Relaxed crystal structures

CsKP3 (Fmmm), relaxed in r2SCAN:
{"group": "Fmmm", "cell": {"a": 8.6, "b": 9.63, "c": 15.804}, "sites": [["Cs", "8f", 0.25, 0.25, 0.25], ["K", "8h", 0, 0.2316, 0], ["P", "8i", 0, 0, 0.3644], ["P", "16n", 0.2179, 0, 0.4318]]}

Rb2P3 (Fmmm), relaxed in r2SCAN:
{"group": "Fmmm", "cell": {"a": 9.023, "b": 9.679, "c": 14.731}, "sites": [["Rb", "8f", 0.25, 0.25, 0.25], ["Rb", "8h", 0, 0.2204, 0], ["P", "8i", 0, 0, 0.3527], ["P", "16n", 0.2063, 0, 0.4268]]}

CsKAsP2 (Fmmm), relaxed in r2SCAN:
{"group": "Fmmm", "cell": {"a": 8.788, "b": 9.759, "c": 15.931}, "sites": [["Cs", "8f", 0.25, 0.25, 0.25], ["K", "8h", 0, 0.2332, 0], ["As", "8i", 0, 0, 0.3606], ["P", "16n", 0.2242, 0, 0.4326]]}

RbNaP3 (Fmmm), relaxed in r2SCAN:
{"group": "Fmmm", "cell": {"a": 7.877, "b": 8.979, "c": 15.382}, "sites": [["Rb", "8f", 0.25, 0.25, 0.25], ["Na", "8h", 0, 0.2429, 0], ["P", "8i", 0, 0, 0.3631], ["P", "16n", 0.2406, 0, 0.4299]]}

Cs2AsP2 (Fmmm), relaxed in r2SCAN:
{"group": "Fmmm", "cell": {"a": 9.677, "b": 10.21, "c": 15.242}, "sites": [["Cs", "8f", 0.25, 0.25, 0.25], ["Cs", "8h", 0, 0.2167, 0], ["As", "8i", 0, 0, 0.3523], ["P", "16n", 0.2017, 0, 0.4296]]}

Rb2AsP2 (Fmmm), relaxed in r2SCAN:
{"group": "Fmmm", "cell": {"a": 9.192, "b": 9.814, "c": 14.789}, "sites": [["Rb", "8f", 0.25, 0.25, 0.25], ["Rb", "8h", 0, 0.2228, 0], ["As", "8i", 0, 0, 0.3476], ["P", "16n", 0.2127, 0, 0.4273]]}

KBaSiP2 (Fmmm), relaxed in PBE:
{"group": "Fmmm", "cell": {"a": 9.14, "b": 9.14, "c": 14.193}, "sites": [["Ba", "8f", 0.25, 0.25, 0.25], ["K", "8h", 0, 0.2186, 0], ["Si", "8i", 0, 0, 0.3407], ["P", "16n", 0.2126, 0, 0.4224]]}

CsKP3 (Fmmm), relaxed in PBE:
{"group": "Fmmm", "cell": {"a": 9.733, "b": 9.806, "c": 13.674}, "sites": [["K", "8f", 0.25, 0.25, 0.25], ["Cs", "8h", 0, 0.2107, 0], ["P", "8i", 0, 0, 0.3392], ["P", "16n", 0.1922, 0, 0.4206]]}

CsRbAsP2 (Fmmm), relaxed in r2SCAN:
{"group": "Fmmm", "cell": {"a": 9.147, "b": 9.992, "c": 15.668}, "sites": [["Cs", "8f", 0.25, 0.25, 0.25], ["Rb", "8h", 0, 0.2259, 0], ["As", "8i", 0, 0, 0.3572], ["P", "16n", 0.2144, 0, 0.4314]]}

RbKP3 (Fmmm), relaxed in r2SCAN:
{"group": "Fmmm", "cell": {"a": 8.609, "b": 9.477, "c": 14.997}, "sites": [["Rb", "8f", 0.25, 0.25, 0.25], ["K", "8h", 0, 0.2296, 0], ["P", "8i", 0, 0, 0.3562], ["P", "16n", 0.2171, 0, 0.4281]]}
